Relaxed structures from a DFT study of W on Hf's site in free-standing monolayer 1T-HfS2

They can include metastable forms and reference structures, such as a clean host or a free molecule. Learned potentials proposed many of the starting structures, and made any amorphous part.

A slab (Hf35S72W, charge +2), relaxed in r2SCAN+rVV10:
108
Lattice="21.7999 0 0 -10.8999 18.8793 0 0 0 19" pbc="T T F"
S -1.823 7.321 8.049
S 1.823 7.322 8.05
S -3.646 10.48 8.04
S 0 10.48 8.025
S 3.647 10.481 8.042
S -5.471 13.638 8.044
S -1.823 13.64 8.023
S 1.824 13.64 8.024
S 5.471 13.639 8.048
S -3.646 16.8 8.045
S 0.001 16.798 8.04
S 3.647 16.799 8.047
S 1.732 1.007 8.08
S 5.391 1.031 8.095
S 16.411 1.029 8.101
S 20.073 1 8.101
S 9.073 1.057 8.066
S 12.727 1.056 8.068
S 0.002 4.152 8.11
S 3.585 4.156 8.104
S 7.25 4.186 8.087
S 10.9 4.194 8.085
S 14.551 4.186 8.087
S 18.217 4.154 8.104
S 5.452 7.331 8.068
S 9.082 7.342 8.084
S 12.718 7.342 8.084
S 16.349 7.33 8.068
S 7.278 10.493 8.066
S 10.9 10.507 8.085
S 14.521 10.493 8.065
S 9.095 13.696 8.1
S 12.703 13.695 8.094
S -7.302 16.802 8.099
S 7.304 16.801 8.105
S 10.897 16.874 8.066
W -10.88 18.854 9.193
Hf 0.001 12.585 9.447
Hf 7.292 0.016 9.496
Hf 10.903 0.004 9.503
Hf 14.514 0.015 9.497
Hf 5.444 3.149 9.521
Hf 16.354 3.145 9.521
Hf 9.084 3.155 9.522
Hf 12.716 3.154 9.522
Hf -0.002 6.331 9.466
Hf 3.655 6.306 9.495
Hf 7.274 6.291 9.522
Hf 10.901 6.293 9.518
Hf 14.528 6.29 9.522
Hf 18.146 6.301 9.497
Hf -1.819 9.448 9.466
Hf 1.818 9.449 9.466
Hf 5.451 9.437 9.504
Hf 9.089 9.435 9.521
Hf 12.71 9.436 9.521
Hf 16.35 9.435 9.503
Hf -3.624 12.579 9.462
Hf 3.626 12.579 9.465
Hf 7.265 12.558 9.493
Hf 10.897 12.589 9.52
Hf 14.536 12.556 9.493
Hf -5.412 15.714 9.456
Hf -1.805 15.73 9.463
Hf 1.807 15.73 9.465
Hf 5.414 15.716 9.462
Hf -1.799 3.209 9.624
Hf 1.798 3.218 9.627
Hf -9.011 15.699 9.605
Hf 9.009 15.706 9.618
Hf -7.207 18.836 9.603
Hf 7.219 18.836 9.614
S 0.005 1.918 10.87
S 7.256 2.087 10.947
S 10.9 2.089 10.945
S 14.544 2.088 10.949
S 5.436 5.241 10.949
S 16.364 5.241 10.95
S -3.621 8.392 10.924
S 0 8.394 10.909
S 3.621 8.392 10.924
S 7.259 8.396 10.945
S 14.541 8.396 10.945
S -1.813 11.541 10.898
S 1.812 11.541 10.898
S 5.444 11.55 10.923
S -5.445 11.551 10.921
S 9.079 11.552 10.947
S 12.721 11.552 10.946
S -3.633 14.684 10.904
S -0.001 14.679 10.897
S 3.632 14.684 10.907
S -1.825 17.82 10.922
S 1.823 17.82 10.923
S -9.252 17.926 10.857
S 9.249 17.917 10.863
S 3.606 2.075 10.967
S 18.194 2.079 10.974
S 9.08 5.243 10.957
S 12.72 5.243 10.957
S -1.796 5.263 10.975
S 1.796 5.265 10.977
S 10.9 8.395 10.956
S -7.243 14.697 10.968
S 7.24 14.693 10.973
S 10.904 14.72 10.962
S -5.451 17.804 10.967
S 5.448 17.804 10.971

A slab (Hf35S72W, net moment 2 μB), relaxed in r2SCAN+rVV10:
108
Lattice="21.7999 0 0 -10.8999 18.8793 0 0 0 19" pbc="T T F"
S 1.753 1.011 8.018
S 5.436 1.044 8.043
S -0.017 4.179 8.045
S 3.622 4.185 8.043
S -7.29 16.773 8.046
S 9.082 1.047 8.064
S 12.728 1.047 8.074
S 16.384 1.036 8.092
S 20.063 1.001 8.09
S 7.262 4.193 8.058
S 10.903 4.195 8.07
S 14.543 4.191 8.075
S 18.181 4.172 8.067
S -1.818 7.333 8.061
S 1.814 7.337 8.054
S 5.448 7.341 8.063
S 9.084 7.345 8.071
S 12.719 7.344 8.076
S 16.352 7.336 8.068
S -3.637 10.487 8.062
S 0.002 10.488 8.06
S 3.637 10.493 8.065
S 7.271 10.499 8.075
S 10.9 10.499 8.077
S 14.528 10.495 8.07
S -5.459 13.638 8.063
S -1.816 13.638 8.061
S 1.824 13.639 8.069
S 5.461 13.65 8.077
S 9.09 13.67 8.093
S 12.703 13.66 8.068
S -3.638 16.782 8.055
S 0.005 16.782 8.066
S 3.652 16.783 8.077
S 7.301 16.801 8.094
S 10.899 16.875 8.089
Hf 3.571 0.006 9.447
Hf 1.789 3.09 9.449
Hf 7.245 0.002 9.492
Hf 10.9 0.001 9.502
Hf 14.556 0 9.512
Hf -1.81 3.136 9.501
Hf 5.433 3.137 9.476
Hf 9.076 3.142 9.497
Hf 12.717 3.141 9.505
Hf 16.355 3.132 9.508
Hf -3.63 6.288 9.5
Hf 0.011 6.281 9.491
Hf 3.623 6.273 9.49
Hf 7.258 6.29 9.497
Hf 10.897 6.291 9.508
Hf 14.534 6.288 9.511
Hf -5.449 9.438 9.502
Hf -1.812 9.437 9.492
Hf 1.822 9.436 9.498
Hf 5.45 9.44 9.502
Hf 9.079 9.443 9.507
Hf 12.712 9.443 9.513
Hf -7.267 12.587 9.502
Hf -3.633 12.592 9.492
Hf 0.004 12.588 9.497
Hf 3.642 12.589 9.507
Hf 7.277 12.606 9.511
Hf 10.888 12.599 9.512
Hf -9.084 15.736 9.503
Hf -5.453 15.749 9.492
Hf -1.816 15.739 9.499
Hf 1.824 15.738 9.507
Hf 5.465 15.742 9.525
W -10.897 18.873 9.499
Hf 9.108 15.79 9.554
Hf 7.329 18.874 9.552
S 0.002 2.005 10.911
S 3.599 2.077 10.907
S 7.248 2.097 10.926
S 10.896 2.098 10.939
S 14.54 2.098 10.948
S -1.803 5.221 10.933
S 1.81 5.208 10.909
S 5.439 5.229 10.925
S 9.076 5.24 10.936
S 12.718 5.242 10.944
S 16.36 5.241 10.94
S -3.628 8.385 10.933
S 0 8.38 10.927
S 3.63 8.379 10.929
S 7.264 8.387 10.939
S 10.898 8.392 10.945
S 14.538 8.393 10.942
S -5.453 11.545 10.935
S -1.819 11.536 10.928
S 1.817 11.535 10.934
S 5.453 11.538 10.94
S 9.086 11.543 10.95
S 12.719 11.547 10.942
S -7.28 14.709 10.936
S -3.643 14.689 10.929
S -0.002 14.685 10.935
S 3.639 14.687 10.945
S -5.484 17.843 10.91
S -1.827 17.834 10.93
S 1.819 17.833 10.94
S -9.163 17.88 10.913
S 18.19 2.105 10.956
S 7.279 14.695 10.959
S 10.918 14.701 10.957
S 5.466 17.836 10.959
S 9.148 17.867 10.982

A slab (Hf35S72W, charge +1, net moment 1 μB), relaxed in r2SCAN+rVV10:
108
Lattice="21.7999 0 0 -10.8999 18.8793 0 0 0 19" pbc="T T F"
S 5.427 1.056 8.043
S 0 10.481 8.043
S 3.638 10.485 8.05
S -5.466 13.636 8.043
S -1.821 13.637 8.036
S 1.822 13.638 8.041
S 12.698 13.652 8.048
S -7.294 16.796 8.035
S -3.642 16.794 8.04
S 0.002 16.792 8.048
S 1.718 0.997 8.068
S 16.393 1.044 8.088
S 20.096 0.988 8.131
S 9.077 1.055 8.064
S 12.73 1.054 8.072
S -0.011 4.157 8.071
S 3.614 4.175 8.067
S 7.26 4.192 8.074
S 10.904 4.195 8.084
S 14.548 4.188 8.091
S 18.192 4.162 8.091
S -1.819 7.323 8.061
S 1.815 7.327 8.053
S 5.449 7.334 8.066
S 9.087 7.341 8.079
S 12.72 7.34 8.086
S 16.352 7.329 8.076
S -3.642 10.482 8.052
S 7.275 10.493 8.067
S 10.901 10.497 8.078
S 14.525 10.491 8.068
S 5.463 13.644 8.052
S 9.093 13.661 8.069
S 3.649 16.793 8.058
S 7.296 16.809 8.07
S 10.896 16.892 8.072
Hf 3.647 0.016 9.451
Hf 7.273 0.002 9.492
Hf 10.902 0.001 9.496
Hf 14.531 0.001 9.505
Hf 1.802 3.126 9.504
Hf 9.082 3.149 9.514
Hf 12.717 3.149 9.522
Hf 16.353 3.147 9.533
Hf -1.809 3.158 9.549
Hf 5.445 3.157 9.505
Hf -3.634 6.294 9.506
Hf 0.008 6.293 9.49
Hf 3.629 6.287 9.496
Hf 7.265 6.296 9.508
Hf 10.899 6.293 9.523
Hf 14.531 6.293 9.524
Hf -5.449 9.438 9.501
Hf -1.815 9.439 9.482
Hf 1.819 9.439 9.482
Hf 5.449 9.439 9.495
Hf 9.081 9.439 9.511
Hf 12.714 9.44 9.518
Hf -7.263 12.58 9.496
Hf -3.632 12.588 9.473
Hf 0.001 12.585 9.47
Hf 3.634 12.583 9.481
Hf 7.269 12.59 9.496
Hf 10.889 12.585 9.512
Hf -5.45 15.736 9.46
Hf -1.816 15.731 9.472
Hf 1.817 15.731 9.478
Hf 5.451 15.725 9.486
Hf 12.714 15.71 9.459
Hf 9.088 15.75 9.507
W -10.89 18.865 9.501
Hf 7.259 18.868 9.542
S 0.006 1.989 10.931
S 3.611 2.067 10.928
S 7.251 2.088 10.935
S 10.897 2.088 10.944
S 1.809 5.221 10.931
S 5.438 5.237 10.94
S -3.625 8.39 10.933
S 0.001 8.384 10.92
S 3.626 8.387 10.925
S 7.26 8.394 10.942
S 14.54 8.397 10.948
S -1.819 11.542 10.911
S 1.814 11.54 10.913
S 5.449 11.546 10.925
S -5.452 11.553 10.926
S 9.082 11.551 10.944
S 12.718 11.555 10.94
S -7.291 14.721 10.911
S -3.648 14.693 10.904
S -0.004 14.685 10.909
S 3.64 14.688 10.917
S 7.282 14.703 10.932
S 10.913 14.72 10.931
S -5.493 17.835 10.907
S -1.83 17.826 10.921
S 1.821 17.824 10.929
S -9.194 17.897 10.881
S 9.18 17.879 10.932
S 14.541 2.087 10.954
S 18.19 2.082 10.965
S -1.799 5.231 10.953
S 9.076 5.242 10.95
S 12.719 5.242 10.959
S 16.364 5.243 10.956
S 10.898 8.397 10.953
S 5.472 17.822 10.95

A slab (Hf35S72W, charge +2), relaxed in HSE06:
108
Lattice="21.8967 0 0 -10.9484 18.9631 0 0 0 19" pbc="T T F"
S -3.663 10.527 8.043
S 0.001 10.526 8.028
S 3.663 10.527 8.046
S -5.495 13.698 8.05
S -1.832 13.699 8.027
S 1.832 13.699 8.028
S -3.663 16.873 8.049
S 0 16.872 8.043
S 1.735 1.002 8.072
S 5.411 1.03 8.105
S 16.486 1.031 8.104
S 20.163 1.001 8.071
S 9.114 1.061 8.068
S 12.783 1.061 8.068
S 0.001 4.174 8.113
S 3.596 4.171 8.107
S 7.28 4.204 8.089
S 10.948 4.213 8.086
S 14.616 4.203 8.089
S 18.299 4.17 8.105
S -1.832 7.354 8.051
S 1.832 7.354 8.052
S 5.475 7.363 8.071
S 9.122 7.375 8.087
S 12.774 7.375 8.086
S 16.422 7.362 8.069
S 7.309 10.54 8.071
S 14.587 10.539 8.069
S 10.948 10.556 8.09
S 5.495 13.699 8.052
S 9.135 13.762 8.107
S 12.761 13.762 8.105
S -7.334 16.875 8.111
S 3.664 16.872 8.05
S 7.334 16.875 8.112
S 10.948 16.958 8.07
W -10.947 18.96 9.143
Hf 0 12.642 9.447
Hf 7.323 0.015 9.493
Hf 10.949 0.003 9.502
Hf 14.574 0.015 9.493
Hf 5.467 3.157 9.52
Hf 9.123 3.168 9.519
Hf 12.773 3.168 9.519
Hf 16.429 3.157 9.52
Hf 3.674 6.334 9.495
Hf 7.306 6.317 9.521
Hf 10.948 6.321 9.516
Hf 14.591 6.317 9.518
Hf 18.223 6.334 9.493
Hf 0 6.366 9.464
Hf -1.827 9.492 9.463
Hf 1.827 9.492 9.466
Hf 5.476 9.48 9.506
Hf 9.13 9.478 9.521
Hf 12.766 9.478 9.52
Hf 16.42 9.48 9.503
Hf -3.641 12.634 9.464
Hf 3.641 12.634 9.465
Hf 7.299 12.614 9.495
Hf 10.948 12.65 9.521
Hf 14.597 12.613 9.493
Hf -5.435 15.78 9.46
Hf -1.814 15.799 9.463
Hf 1.814 15.799 9.464
Hf 5.435 15.78 9.463
Hf -1.807 3.238 9.621
Hf 1.807 3.238 9.625
Hf -9.047 15.778 9.622
Hf 9.047 15.778 9.624
Hf -7.24 18.909 9.621
Hf 7.241 18.909 9.62
S -0.001 1.896 10.837
S -9.305 18.014 10.837
S 9.306 18.015 10.837
S 7.288 2.095 10.942
S 10.949 2.098 10.938
S 14.609 2.095 10.942
S 5.458 5.263 10.944
S 16.438 5.263 10.942
S -3.636 8.427 10.918
S -0.001 8.432 10.905
S 3.636 8.427 10.92
S 7.292 8.432 10.941
S 14.606 8.432 10.939
S -5.468 11.6 10.918
S -1.82 11.591 10.894
S 1.819 11.592 10.895
S 5.468 11.6 10.92
S 9.119 11.604 10.944
S 12.778 11.604 10.943
S -3.646 14.747 10.903
S 0 14.744 10.893
S 3.646 14.748 10.904
S -1.832 17.899 10.918
S 1.832 17.899 10.918
S 3.616 2.086 10.963
S 18.282 2.087 10.962
S -1.803 5.286 10.971
S 1.802 5.287 10.973
S 9.12 5.265 10.951
S 12.777 5.265 10.95
S 10.949 8.432 10.952
S -7.27 14.758 10.971
S 7.27 14.759 10.973
S 10.949 14.788 10.963
S -5.468 17.88 10.97
S 5.469 17.881 10.971

A slab (Hf35S72W, charge +1, net moment 1 μB), relaxed in HSE06:
108
Lattice="21.8967 0 0 -10.9484 18.9631 0 0 0 19" pbc="T T F"
S 5.468 1.082 8.036
S 12.745 13.686 8.035
S -7.33 16.874 8.04
S 1.698 0.991 8.111
S 9.115 1.062 8.084
S 12.782 1.056 8.091
S 16.449 1.051 8.089
S 0.002 4.185 8.088
S 3.634 4.199 8.092
S 7.292 4.215 8.096
S 10.947 4.216 8.101
S 14.603 4.21 8.098
S 18.262 4.192 8.088
S -1.825 7.358 8.086
S 1.817 7.363 8.085
S 5.47 7.37 8.094
S 9.123 7.375 8.1
S 12.77 7.375 8.101
S 16.425 7.365 8.091
S -3.656 10.529 8.074
S -0.002 10.531 8.075
S 3.649 10.535 8.084
S 7.301 10.541 8.094
S 10.944 10.54 8.096
S 14.586 10.538 8.083
S -5.491 13.694 8.059
S -1.828 13.697 8.062
S 1.828 13.699 8.075
S 5.48 13.708 8.086
S 9.129 13.718 8.092
S -3.656 16.871 8.06
S 0.002 16.865 8.074
S 3.663 16.864 8.086
S 7.325 16.868 8.088
S 10.939 16.997 8.111
S 20.206 0.975 8.161
Hf 3.709 0.047 9.399
Hf 12.762 15.727 9.398
Hf 7.325 -0.001 9.512
Hf 10.961 0.003 9.511
Hf 18.271 0.013 9.504
Hf 1.81 3.145 9.522
Hf 20.072 3.133 9.503
Hf 5.475 3.194 9.531
Hf 9.125 3.167 9.533
Hf 12.775 3.161 9.53
Hf 16.424 3.159 9.531
Hf -3.642 6.312 9.527
Hf -0.005 6.312 9.523
Hf 3.636 6.323 9.514
Hf 7.298 6.331 9.529
Hf 10.95 6.32 9.538
Hf 14.598 6.318 9.53
Hf -1.824 9.479 9.506
Hf 1.821 9.481 9.513
Hf 5.467 9.486 9.519
Hf 9.115 9.477 9.529
Hf 12.769 9.477 9.533
Hf 16.426 9.469 9.51
Hf -7.286 12.62 9.511
Hf -3.646 12.643 9.489
Hf 0.002 12.641 9.502
Hf 3.648 12.645 9.513
Hf 10.92 12.624 9.531
Hf 7.29 12.653 9.514
Hf -5.477 15.804 9.469
Hf -1.824 15.798 9.49
Hf 1.827 15.803 9.507
Hf 5.479 15.811 9.524
Hf 9.129 15.822 9.522
Hf 3.661 18.961 9.527
W -10.835 18.897 9.65
S -0.001 2.006 10.943
S 3.635 2.061 10.925
S 7.283 2.096 10.946
S -3.649 8.427 10.946
S -0.005 8.422 10.944
S 3.641 8.424 10.949
S -5.48 11.605 10.937
S -1.834 11.594 10.93
S 1.819 11.592 10.941
S 5.473 11.598 10.949
S 12.774 11.608 10.945
S -7.343 14.796 10.898
S -3.673 14.762 10.915
S -0.01 14.754 10.931
S 3.652 14.756 10.944
S 10.981 14.785 10.924
S -5.537 17.924 10.899
S -1.842 17.906 10.937
S 1.825 17.909 10.946
S -9.218 17.963 10.943
S 9.21 17.96 10.944
S 10.946 2.1 10.955
S 14.606 2.102 10.958
S 18.264 2.097 10.953
S -1.816 5.236 10.95
S 1.817 5.24 10.952
S 5.46 5.265 10.961
S 9.116 5.267 10.964
S 12.776 5.266 10.965
S 16.431 5.262 10.958
S 7.291 8.432 10.961
S 10.945 8.435 10.964
S 14.603 8.433 10.955
S 9.119 11.602 10.96
S 7.318 14.769 10.953
S 5.505 17.918 10.951

A slab (Hf35S72W, net moment 2 μB), relaxed in HSE06:
108
Lattice="21.8967 0 0 -10.9484 18.9631 0 0 0 19" pbc="T T F"
S 1.76 1.014 8.026
S 5.461 1.049 8.045
S -0.017 4.198 8.049
S 3.639 4.204 8.045
S 16.456 1.04 8.094
S 20.153 1.002 8.097
S 9.122 1.052 8.065
S 12.784 1.051 8.076
S 7.296 4.212 8.059
S 10.952 4.214 8.071
S 14.607 4.21 8.077
S 18.262 4.19 8.071
S -1.826 7.365 8.065
S 1.821 7.369 8.057
S 5.472 7.374 8.064
S 9.125 7.377 8.071
S 12.776 7.377 8.078
S 16.426 7.368 8.072
S -3.653 10.533 8.065
S 0.001 10.533 8.062
S 3.652 10.538 8.066
S 7.302 10.545 8.075
S 10.949 10.546 8.077
S 14.593 10.542 8.072
S -5.484 13.7 8.066
S -1.826 13.698 8.062
S 1.83 13.699 8.069
S 5.484 13.71 8.078
S 9.129 13.731 8.094
S 12.759 13.722 8.071
S -7.322 16.849 8.051
S -3.656 16.856 8.057
S 0.004 16.857 8.067
S 3.667 16.857 8.079
S 7.331 16.874 8.097
S 10.944 16.951 8.095
Hf 3.588 0.008 9.448
Hf 1.799 3.105 9.448
Hf 7.277 0.002 9.491
Hf 10.949 0.001 9.5
Hf 14.62 0 9.51
Hf -1.816 3.148 9.503
Hf 16.428 3.146 9.506
Hf 5.459 3.152 9.475
Hf 9.118 3.156 9.495
Hf 12.774 3.155 9.504
Hf -3.646 6.314 9.5
Hf 0.01 6.308 9.493
Hf 3.64 6.301 9.488
Hf 7.292 6.318 9.494
Hf 10.946 6.32 9.505
Hf 14.599 6.316 9.51
Hf -5.473 9.48 9.501
Hf -1.821 9.478 9.491
Hf 1.829 9.478 9.496
Hf 5.474 9.481 9.499
Hf 9.119 9.485 9.503
Hf 12.769 9.485 9.51
Hf -7.3 12.645 9.501
Hf -3.65 12.647 9.491
Hf 0.003 12.643 9.494
Hf 3.656 12.645 9.504
Hf 7.309 12.661 9.507
Hf 10.937 12.654 9.508
Hf -9.127 15.809 9.504
Hf -5.478 15.819 9.493
Hf -1.825 15.808 9.497
Hf 1.83 15.808 9.504
Hf 5.488 15.811 9.523
W 10.95 18.954 9.497
Hf 9.145 15.859 9.554
Hf 7.36 18.957 9.551
S 0.006 2.011 10.903
S 3.619 2.089 10.902
S 7.281 2.107 10.92
S 10.944 2.107 10.933
S 14.605 2.107 10.942
S -1.81 5.244 10.931
S 1.82 5.232 10.905
S 5.465 5.253 10.919
S 9.117 5.264 10.93
S 12.773 5.266 10.938
S 16.432 5.263 10.936
S -3.645 8.422 10.929
S 0 8.418 10.924
S 3.647 8.417 10.923
S 7.296 8.425 10.932
S 10.946 8.43 10.938
S 14.602 8.43 10.937
S -5.478 11.597 10.93
S -1.827 11.587 10.923
S 1.824 11.586 10.928
S 5.477 11.589 10.933
S 9.126 11.594 10.942
S 12.774 11.599 10.936
S -0.003 14.75 10.928
S -7.313 14.775 10.932
S -3.658 14.755 10.924
S 3.653 14.751 10.939
S -5.507 17.924 10.906
S -1.835 17.913 10.924
S 1.827 17.911 10.934
S -9.205 17.963 10.908
S 18.27 2.112 10.95
S 7.308 14.758 10.954
S 10.965 14.766 10.951
S 5.488 17.913 10.954
S 9.188 17.946 10.974

A slab (Hf35S72W, charge -1, net moment 3 μB), relaxed in r2SCAN+rVV10:
108
Lattice="21.7999 0 0 -10.8999 18.8793 0 0 0 19" pbc="T T F"
S 1.762 1.018 8.039
S 20.038 1.018 8.04
S 10.9 16.843 8.038
S 5.427 1.04 8.066
S 9.078 1.045 8.067
S 12.723 1.045 8.068
S 16.373 1.04 8.066
S 0 4.174 8.058
S 3.613 4.18 8.067
S 7.26 4.191 8.063
S 10.9 4.193 8.066
S 14.54 4.191 8.063
S 18.186 4.18 8.066
S -1.809 7.333 8.068
S 1.81 7.333 8.068
S 5.444 7.339 8.068
S 9.081 7.343 8.066
S 12.719 7.343 8.066
S 16.356 7.338 8.067
S -3.631 10.489 8.067
S 0 10.485 8.07
S 3.632 10.489 8.067
S 7.266 10.495 8.068
S 10.9 10.497 8.063
S 14.534 10.496 8.068
S -5.455 13.645 8.068
S -1.819 13.636 8.069
S 1.819 13.636 8.07
S 5.454 13.646 8.068
S 9.087 13.659 8.066
S 12.713 13.66 8.066
S -7.285 16.792 8.058
S -3.645 16.78 8.067
S 0 16.78 8.067
S 3.645 16.781 8.068
S 7.286 16.792 8.057
Hf 3.54 0 9.5
Hf 7.231 0 9.501
Hf 10.9 0 9.502
Hf 14.568 0.001 9.502
Hf 18.258 0.001 9.499
Hf -1.772 3.066 9.5
Hf 1.769 3.067 9.501
Hf 5.421 3.13 9.484
Hf 9.074 3.14 9.497
Hf 12.725 3.14 9.498
Hf 16.376 3.132 9.484
Hf -3.616 6.263 9.501
Hf 0 6.261 9.517
Hf 3.616 6.263 9.502
Hf 7.256 6.288 9.498
Hf 10.9 6.293 9.498
Hf 14.544 6.289 9.498
Hf -5.45 9.44 9.501
Hf -1.818 9.428 9.506
Hf 1.818 9.428 9.506
Hf 5.45 9.44 9.502
Hf 9.082 9.451 9.498
Hf 12.718 9.452 9.498
Hf -7.283 12.617 9.502
Hf -3.644 12.591 9.505
Hf 0 12.586 9.505
Hf 3.644 12.59 9.505
Hf 7.286 12.617 9.501
Hf 10.9 12.619 9.485
Hf -5.478 15.75 9.515
Hf -1.827 15.739 9.505
Hf 1.825 15.74 9.505
Hf 5.476 15.748 9.515
Hf -9.131 15.812 9.501
Hf 9.127 15.814 9.5
W -10.899 18.876 9.499
S 3.615 2.086 10.943
S 7.254 2.099 10.934
S 10.9 2.099 10.936
S 14.545 2.1 10.935
S 18.185 2.087 10.942
S -1.813 5.219 10.935
S 1.813 5.219 10.936
S 5.446 5.233 10.934
S 9.081 5.243 10.934
S 12.719 5.243 10.934
S 16.355 5.233 10.934
S -3.634 8.383 10.935
S 0 8.382 10.94
S 3.634 8.383 10.935
S 7.268 8.39 10.936
S 10.9 8.394 10.934
S 14.532 8.39 10.936
S -5.456 11.54 10.935
S -1.819 11.536 10.937
S 1.819 11.536 10.938
S 5.457 11.541 10.935
S 9.09 11.547 10.934
S 12.709 11.547 10.935
S -7.286 14.7 10.935
S -3.641 14.688 10.939
S 0 14.686 10.937
S 3.641 14.689 10.94
S 7.287 14.7 10.934
S 10.9 14.706 10.943
S -5.474 17.84 10.935
S -1.823 17.834 10.935
S 1.823 17.834 10.935
S 5.474 17.84 10.935
S 0 2.035 10.96
S -9.136 17.861 10.962
S 9.137 17.861 10.96

A slab (Hf35S72W, charge -1, net moment 3 μB), relaxed in HSE06:
108
Lattice="21.8967 0 0 -10.9484 18.9631 0 0 0 19" pbc="T T F"
S 1.774 1.024 8.045
S 20.124 1.025 8.043
S 10.949 16.915 8.042
S 5.451 1.045 8.071
S 9.117 1.049 8.07
S 12.778 1.05 8.069
S 16.445 1.045 8.068
S 0 4.194 8.062
S 3.63 4.199 8.07
S 7.291 4.21 8.064
S 10.948 4.212 8.066
S 14.605 4.211 8.063
S 18.267 4.2 8.069
S -1.817 7.367 8.071
S 1.817 7.367 8.071
S 5.467 7.372 8.069
S 9.121 7.376 8.066
S 12.775 7.376 8.066
S 16.429 7.372 8.069
S -3.648 10.537 8.07
S 0 10.533 8.073
S 3.648 10.537 8.07
S 7.298 10.542 8.069
S 10.948 10.544 8.063
S 14.598 10.543 8.069
S -5.478 13.707 8.072
S -1.827 13.698 8.073
S 1.827 13.697 8.073
S 5.478 13.707 8.07
S 9.127 13.72 8.068
S 12.77 13.721 8.069
S -7.317 16.868 8.063
S -3.661 16.855 8.072
S 0 16.855 8.07
S 3.66 16.855 8.07
S 7.317 16.867 8.06
W 0 -0.001 9.5
Hf 3.552 0 9.502
Hf 7.262 0.001 9.501
Hf 10.948 0.001 9.5
Hf 14.634 0.001 9.499
Hf 18.344 0.001 9.498
Hf -1.777 3.077 9.5
Hf 1.776 3.077 9.501
Hf 5.446 3.145 9.485
Hf 16.45 3.146 9.482
Hf 9.114 3.154 9.495
Hf 12.781 3.154 9.494
Hf -3.631 6.29 9.499
Hf 0 6.29 9.516
Hf 3.631 6.29 9.5
Hf 7.288 6.317 9.494
Hf 10.948 6.322 9.496
Hf 14.608 6.318 9.494
Hf -5.474 9.482 9.499
Hf -1.827 9.471 9.505
Hf 1.826 9.471 9.506
Hf 5.474 9.482 9.5
Hf 9.122 9.493 9.494
Hf 12.775 9.494 9.494
Hf -3.66 12.647 9.506
Hf 0 12.643 9.504
Hf 3.66 12.646 9.505
Hf -7.317 12.675 9.5
Hf 7.318 12.675 9.498
Hf 10.948 12.675 9.483
Hf -5.502 15.819 9.517
Hf -1.834 15.81 9.506
Hf 1.833 15.81 9.505
Hf 5.501 15.819 9.514
Hf -9.173 15.887 9.5
Hf 9.171 15.888 9.499
S 3.631 2.097 10.94
S 7.288 2.11 10.929
S 10.948 2.11 10.93
S 14.609 2.11 10.928
S 18.265 2.097 10.937
S -1.822 5.244 10.93
S 1.821 5.244 10.931
S 5.47 5.258 10.929
S 9.121 5.267 10.927
S 12.776 5.267 10.926
S 16.426 5.257 10.928
S -3.651 8.421 10.93
S 0 8.421 10.936
S 3.65 8.421 10.93
S 7.301 8.428 10.93
S 10.948 8.431 10.927
S 14.596 8.427 10.929
S -5.481 11.592 10.93
S -1.827 11.588 10.934
S 1.827 11.588 10.934
S 5.481 11.592 10.929
S 9.131 11.598 10.928
S 12.765 11.598 10.928
S -7.318 14.764 10.931
S -3.656 14.753 10.937
S 0 14.752 10.934
S 3.657 14.754 10.935
S 7.318 14.765 10.929
S 10.948 14.77 10.937
S -5.497 17.919 10.932
S -1.83 17.915 10.931
S 1.831 17.915 10.93
S 5.497 17.919 10.929
S -0.001 2.048 10.956
S -9.175 17.939 10.958
S 9.174 17.939 10.955
